Relaxed surfaces of La3SnN (Pm-3m)

Miller indices refer to the conventional cell with roughly a = 5.1 Å. A slab's termination, or an adsorbate's site, needn't be the most stable one. Unless it was free, the lattice is the bulk crystal's, which may come from another functional.

A (100) slab (9 La, 3 N and 3 Sn atoms), relaxed in r2SCAN+rVV10 with the first 5 atoms held:
15
Lattice="5.0894 0 0 0 5.0894 0 0 0 28.3634" pbc="T T F"
Sn 0 0 12.909
La 2.545 2.545 12.909
La 2.545 0 15.454
La 0 2.545 15.454
N 2.545 2.545 15.454
La 2.545 2.545 7.788
Sn 0 0 8.1
N 2.545 2.545 10.124
La 2.545 0 10.405
La 0 2.545 10.405
La 2.545 2.545 17.969
Sn 0 0 18.1
N 2.545 2.545 20.426
La 2.545 0 20.612
La 0 2.545 20.612

A (110) slab (12 La, 4 N and 4 Sn atoms), relaxed in r2SCAN+rVV10:
20
Lattice="5.0894 0 0 0 7.1975 0 0 0 30.0349" pbc="T T F"
La 2.545 2.05 8.122
N 2.545 0.314 9.524
La 0 7.029 9.522
Sn 0 3.437 9.793
La 2.545 5.251 11.277
La 2.545 1.645 11.647
Sn 0 7.126 13.134
N 2.545 3.615 13.182
La 0 3.61 13.299
La 2.545 5.51 14.894
La 2.545 1.911 15.141
La 0 0.011 16.736
N 2.545 0.016 16.853
Sn 0 3.527 16.901
La 2.545 5.243 18.388
La 2.545 1.652 18.758
Sn 0 7.036 20.242
La 0 3.43 20.513
N 2.545 3.913 20.511
La 2.545 5.649 21.913

A (211) slab (18 La, 6 N and 6 Sn atoms), relaxed in r2SCAN+rVV10:
30
Lattice="7.1975 0 0 0 8.815 0 0 0 28.1064" pbc="T T F"
La 5.876 8.715 7.921
La 3.388 2.784 8.966
N 7.05 7.379 9.049
Sn 7.099 2.887 9.058
La 1.84 6.088 9.544
La 5.476 5.719 9.988
N 3.472 4.316 10.652
Sn 3.699 8.798 10.883
La 0.137 0.061 11.054
La 5.283 2.854 12.077
La 1.669 3.116 12.051
La 3.52 5.919 12.911
Sn 7.165 5.883 12.981
N 0.021 1.55 13.098
La 1.882 0.081 14.048
La 5.481 8.734 14.059
N 3.62 7.265 15.008
Sn 3.567 2.932 15.126
La 7.118 2.896 15.195
La 1.684 5.961 16.03
La 5.267 5.699 16.055
La 3.735 8.754 17.052
Sn 0.1 0.017 17.223
N 7.07 4.499 17.454
La 1.877 3.096 18.118
La 5.439 2.727 18.563
Sn 3.5 5.928 19.048
N 3.451 1.436 19.058
La 6.987 6.031 19.14
La 2.278 0.1 20.185

A (311) slab (42 La, 14 N and 14 Sn atoms), relaxed in r2SCAN+rVV10:
70
Lattice="12.4664 0 0 -4.1555 13.7821 0 0 0 26.3815" pbc="T T F"
La 8.071 0.298 8.426
La 5.641 10.794 8.372
N 5.801 12.962 8.358
La 7.467 3.876 8.729
La 0.87 4.046 8.696
La 6.015 7.443 8.672
La -1.151 10.941 8.67
Sn 2.228 0.688 8.914
Sn 0.155 7.541 8.911
N 4.402 8.786 9.409
N 6.485 2.055 9.467
La 2.24 10.04 9.94
La 7.406 13.668 9.869
La 9.633 6.676 10.037
La 4.203 3.127 10.066
Sn 10.394 3.165 10.245
La 3.099 6.606 10.194
Sn 8.345 9.978 10.208
La 1.001 13.534 10.21
N -0.007 11.266 10.641
N 2.014 4.344 10.678
Sn 6.309 5.65 11.521
Sn 4.163 12.517 11.607
La -0.945 9.117 11.682
La 5.182 9.149 11.73
La -2.081 12.521 11.717
La 7.325 2.073 11.777
La 1.091 2.201 11.755
La 0.066 5.621 11.796
N 10.327 6.892 12.278
N 8.258 13.757 12.327
Sn 4.137 1.246 13.204
La 10.426 1.246 13.211
La 3.117 4.698 13.191
La 9.35 4.698 13.191
Sn 2.096 8.151 13.178
La 8.273 8.151 13.17
La 1.039 11.589 13.191
La 7.272 11.589 13.191
N 8.373 2.505 14.104
N 6.286 9.422 14.055
La 6.167 3.776 14.585
La 5.142 7.195 14.626
La -1.092 7.324 14.605
La 1.051 0.248 14.651
La 7.178 0.28 14.7
La 4.158 10.657 14.664
Sn -2.085 10.662 14.775
Sn -0.076 3.747 14.861
N 4.219 5.053 15.703
N 2.084 11.913 15.741
Sn 8.306 6.232 16.136
La 3.134 2.79 16.187
La 1.076 9.645 16.172
Sn 6.199 13.201 16.174
La 9.067 2.721 16.345
La 2.03 6.27 16.315
La -0.162 13.139 16.441
La 7.138 9.511 16.513
N -0.252 7.341 16.914
N 1.831 0.611 16.972
Sn 6.078 1.856 17.471
Sn 4.005 8.708 17.468
La 0.218 1.953 17.709
La 5.364 5.351 17.686
La -1.234 5.521 17.652
La 3.229 12.238 17.712
La -1.838 9.099 17.955
N 8.743 10.217 18.023
La -3.563 12.385 18.009

A (221) slab (36 La, 12 N and 12 Sn atoms), relaxed in r2SCAN+rVV10:
60
Lattice="7.1975 0 0 0 21.5924 0 0 0 25.8187" pbc="T T F"
La 3.599 0.547 7.625
Sn 0 21.5 8.119
La 1.743 18.688 8.655
La 5.454 18.688 8.655
N 3.599 2.25 8.888
La 1.842 7.719 8.874
La 5.355 7.719 8.874
N 0 13.304 9.259
La 0 15.528 9.313
La 3.599 4.653 9.414
Sn 3.599 15.702 9.489
Sn 0 4.937 9.733
La 1.867 12.345 9.929
La 5.33 12.345 9.929
N 0 18.09 10.229
La 1.726 1.851 10.434
La 5.471 1.851 10.434
N 3.599 7.146 10.357
Sn 0 9.531 11.144
Sn 3.599 20.394 11.099
La 0 20.402 11.349
La 3.599 9.484 11.435
N 3.599 11.996 11.843
La 1.79 17.42 12.005
La 5.408 17.42 12.005
N 0 1.24 12.167
La 1.822 6.521 12.196
La 5.376 6.521 12.196
La 3.599 14.372 12.634
Sn 0 14.415 12.848
Sn 3.599 3.578 12.971
La 0 3.622 13.185
La 1.777 11.472 13.623
La 5.42 11.472 13.623
N 3.599 16.753 13.651
La 1.809 0.574 13.814
La 5.388 0.574 13.814
N 0 5.998 13.976
La 0 8.509 14.384
La 3.599 19.184 14.47
Sn 3.599 8.462 14.674
Sn 0 19.192 14.72
La 1.872 16.143 15.385
La 5.325 16.143 15.385
N 0 10.848 15.462
N 3.599 21.496 15.59
La 1.731 5.648 15.89
La 5.466 5.648 15.89
Sn 3.599 13.057 16.086
Sn 0 2.292 16.33
La 0 13.34 16.405
La 3.599 2.465 16.506
N 3.599 4.69 16.56
La 1.756 10.274 16.945
La 5.441 10.274 16.945
N 0 15.743 16.931
La 1.856 20.898 17.163
La 5.342 20.898 17.163
Sn 3.599 18.086 17.7
La 0 17.447 18.194

A (211) slab (18 La, 6 N and 6 Sn atoms), relaxed in r2SCAN+rVV10 with the first 10 atoms held:
30
Lattice="7.1975 0 0 0 8.815 0 0 0 27.0675" pbc="T T F"
La 1.799 2.938 11.975
La 5.398 2.938 11.975
N 0 1.469 13.014
Sn 0 5.877 13.014
La 3.599 5.877 13.014
La 1.799 0 14.053
La 5.398 0 14.053
La 0 2.938 15.092
Sn 3.599 2.938 15.092
N 3.599 7.346 15.092
La 1.754 0.038 7.986
La 5.444 0.038 7.986
La 3.599 3.245 8.763
N 0 7.632 8.816
Sn 0 2.86 8.967
La 1.751 5.945 9.918
La 5.447 5.945 9.918
Sn 3.599 0.037 10.847
N 3.599 4.338 10.814
La 0 8.76 11.093
La 1.81 5.795 16.04
La 5.387 5.795 16.04
Sn 0 8.775 17.039
N 0 4.614 17.394
La 3.599 8.611 17.413
La 1.769 2.865 18.434
La 5.428 2.865 18.434
N 3.599 1.685 18.624
Sn 3.599 5.625 18.949
La 0 6.136 19.106

A (311) slab (21 La, 7 N and 7 Sn atoms), relaxed in r2SCAN+rVV10 with the first 11 atoms held:
35
Lattice="7.1975 0 0 3.5987 11.9356 0 0 0 26.3815" pbc="T T F"
N 3.599 9.766 11.656
La 3.599 2.17 12.424
Sn 7.197 2.17 12.424
La 5.398 8.138 12.424
La 8.997 8.138 12.424
N 7.197 6.51 13.191
La 1.799 4.883 13.958
La 5.398 4.883 13.958
La 3.599 10.851 13.958
Sn 7.197 10.851 13.958
N 3.599 3.255 14.725
La 7.197 11.652 7.94
Sn 7.197 0.044 8.182
La 1.839 2.806 9.137
La 5.358 2.806 9.137
N 7.197 4.002 9.153
La 3.599 8.782 9.405
Sn 7.197 8.917 9.663
N 3.599 0.965 9.909
La 7.197 5.672 10.615
Sn 3.599 5.449 10.947
La 5.383 11.501 11.004
La 9.012 11.501 11.004
La 7.197 7.713 15.345
La 1.729 1.552 15.474
La 5.468 1.552 15.474
Sn 3.599 7.572 15.578
N 3.599 11.726 16.276
Sn 7.197 4.442 16.923
La 3.599 4.021 16.996
La 5.385 10.337 17.119
La 9.01 10.337 17.119
N 7.197 8.492 17.749
La 5.481 7.037 18.38
La 8.914 7.037 18.38

A (210) slab (36 La, 12 N and 12 Sn atoms), relaxed in r2SCAN+rVV10:
60
Lattice="10.1787 0 0 0 11.3802 0 0 0 29.2962" pbc="T T F"
La 2.51 1.045 8.027
Sn 10.133 6.834 8.234
La 9.892 10.178 8.734
La 7.828 4.355 8.996
La 2.388 4.647 9.006
La 5.346 10.383 8.985
N 2.501 10.52 8.998
N 7.627 10.204 9.251
La 2.509 8.119 9.912
Sn 5.002 2.281 10.096
La 7.629 7.913 10.147
Sn 0.112 2.307 10.198
N 7.634 5.472 10.976
N 2.561 5.704 11.022
La 7.744 0.211 11.23
La 5.086 5.641 11.266
La 2.472 0.011 11.369
La 0.009 5.73 11.384
Sn 10.169 9.14 12.292
Sn 5.078 9.161 12.26
La 2.556 3.431 12.43
La 7.644 3.444 12.518
La 2.527 6.921 13.397
La 7.675 6.826 13.47
N 2.561 1.164 13.594
La 5.098 1.171 13.587
N 7.641 1.165 13.578
La 0.015 1.181 13.674
Sn 5.098 4.572 14.6
La 7.643 10.231 14.598
Sn 0.008 4.532 14.696
La 2.553 10.254 14.698
La 5.104 7.923 15.622
La 0.009 7.933 15.71
N 2.551 7.939 15.718
N 7.651 7.94 15.702
La 2.586 2.278 15.826
La 7.616 2.183 15.9
La 2.555 5.661 16.778
La 7.646 5.673 16.867
Sn 5.08 11.344 17.004
Sn 10.167 11.323 17.036
La 5.099 3.374 17.912
La 7.561 9.093 17.928
La 10.175 3.463 18.031
La 2.655 8.893 18.066
N 7.65 3.4 18.274
N 2.545 3.632 18.32
La 2.539 1.191 19.149
Sn 5.202 6.797 19.098
Sn 10.092 6.823 19.201
La 7.599 0.985 19.384
N 2.538 10.28 20.045
La 7.477 4.457 20.29
La 2.738 4.749 20.3
N 7.591 9.965 20.298
La 0.257 10.101 20.312
La 4.803 10.306 20.563
Sn 5.043 2.27 21.063
La 7.6 8.059 21.269

A (310) slab (42 La, 14 N and 14 Sn atoms), relaxed in r2SCAN+rVV10:
70
Lattice="10.1787 0 0 0 16.094 0 0 0 26.9058" pbc="T T F"
La 2.545 5.431 7.975
La 2.545 13.334 7.981
La 5.321 3.271 8.694
La 9.947 3.271 8.694
N 2.545 3.379 8.662
N 7.634 2.858 8.862
Sn 0.107 11.323 8.983
Sn 4.982 11.323 8.983
La 7.634 0.502 9.075
La 2.545 0.899 9.315
La 7.634 8.872 9.36
La 2.545 9.025 9.422
N 2.545 14.441 10.005
Sn 0.075 6.401 10.209
Sn 5.014 6.401 10.209
La -0.001 14.507 10.308
La 5.09 14.507 10.308
N 7.634 14.603 10.43
La 7.634 12.152 10.892
La 7.634 4.081 11.049
La 2.545 3.963 11.142
La 2.545 12.128 11.263
N 7.634 9.6 11.548
N 2.545 9.581 11.717
Sn 0.01 1.641 11.768
Sn 5.08 1.641 11.768
La 5.111 9.639 11.908
La 10.157 9.639 11.908
La 2.545 7.177 12.569
La 7.634 7.249 12.624
La 2.545 15.357 12.631
La 7.634 15.44 12.664
N 7.634 4.83 13.404
La 0 4.828 13.453
N 2.545 4.826 13.502
La 5.089 4.828 13.453
Sn 0 12.875 13.453
Sn 5.089 12.875 13.453
La 2.545 10.311 14.242
La 2.545 2.408 14.281
La 7.634 2.479 14.337
La 7.634 10.393 14.275
La 0.022 0.018 14.998
La 5.067 0.018 14.998
Sn 5.099 8.015 15.137
Sn 10.169 8.015 15.137
N 7.634 0.076 15.188
N 2.545 0.057 15.358
La 7.634 13.622 15.642
La 7.634 5.693 15.764
La 2.545 5.575 15.857
La 2.545 13.599 16.014
N 2.545 11.147 16.476
La 0.001 11.244 16.598
La 5.089 11.244 16.598
Sn 5.165 3.255 16.697
Sn 10.103 3.255 16.697
N 7.634 11.309 16.901
La 7.634 0.632 17.484
La 2.545 0.784 17.546
La 7.634 8.757 17.591
La 2.545 9.154 17.83
Sn 5.197 14.428 17.922
Sn 10.071 14.428 17.922
N 2.545 6.799 18.044
N 7.634 6.277 18.244
La 0.232 6.386 18.212
La 4.857 6.386 18.212
La 7.634 4.225 18.93
La 7.634 12.417 18.925

A (221) slab (18 La, 6 N and 6 Sn atoms), relaxed in r2SCAN+rVV10 with the first 10 atoms held:
30
Lattice="7.1975 0 0 3.5987 10.7962 0 0 0 24.9705" pbc="T T F"
Sn 3.599 8.397 11.213
La 7.197 8.397 11.213
N 3.599 0 12.061
La 1.799 5.398 12.061
La 5.398 5.398 12.061
La 3.599 2.399 12.909
Sn 7.197 2.399 12.909
N 3.599 4.798 13.758
La 5.398 10.196 13.758
La 8.997 10.196 13.758
La 3.599 10.054 7.594
Sn 7.197 9.424 8.032
La 5.457 6.566 8.663
La 8.938 6.566 8.663
N 7.197 1.014 8.801
La 7.197 3.456 9.386
Sn 3.599 3.7 9.618
N 7.197 6.019 10.247
La 1.871 0.632 10.324
La 5.326 0.632 10.324
La 3.599 7.25 14.358
Sn 7.197 7.207 14.627
N 3.599 9.553 15.582
La 1.856 4.343 15.7
La 5.341 4.343 15.7
Sn 3.599 1 16.247
N 7.197 3.448 16.488
La 7.197 1.235 16.565
La 5.366 8.889 16.999
La 9.029 8.889 16.999

A (111) slab (30 La, 10 N and 10 Sn atoms), relaxed in r2SCAN+rVV10:
50
Lattice="7.1975 0 0 0 12.4664 0 0 0 30.3317" pbc="T T F"
N 0 12.45 8.414
La 0 10.328 9.03
La 1.816 1.039 9.076
La 5.381 1.039 9.076
La 3.599 4.074 9.289
La 1.742 7.275 9.321
La 5.456 7.275 9.321
Sn 0 4.19 9.387
Sn 3.599 10.329 9.384
N 3.599 2.228 10.71
N 0 8.198 10.698
Sn 0 0.005 12.139
La 3.599 0.028 12.191
Sn 3.599 6.227 12.173
La 1.788 9.343 12.228
La 5.41 9.343 12.228
La 1.802 3.113 12.267
La 5.396 3.113 12.267
La 0 6.232 12.327
N 0 4.14 13.731
N 3.599 10.399 13.657
La 1.799 11.425 15.122
La 5.399 11.425 15.122
La 0 2.078 15.166
Sn 3.599 2.078 15.166
La 1.799 5.196 15.21
La 5.399 5.196 15.21
Sn 0 8.311 15.166
La 3.599 8.311 15.166
N 0 0.015 16.6
N 3.599 6.223 16.675
La 0 10.39 18.005
La 1.802 1.043 18.065
La 5.396 1.043 18.065
La 3.599 4.128 18.141
La 1.788 7.279 18.104
La 5.41 7.279 18.104
Sn 0 4.15 18.192
Sn 3.599 10.395 18.159
N 3.599 1.927 19.622
N 0 8.424 19.633
Sn 3.599 6.293 20.948
Sn 0 12.432 20.945
La 3.599 0.081 21.043
La 1.742 9.347 21.011
La 5.456 9.347 21.011
La 1.816 3.117 21.256
La 5.381 3.117 21.256
La 0 6.294 21.301
N 0 4.171 21.917
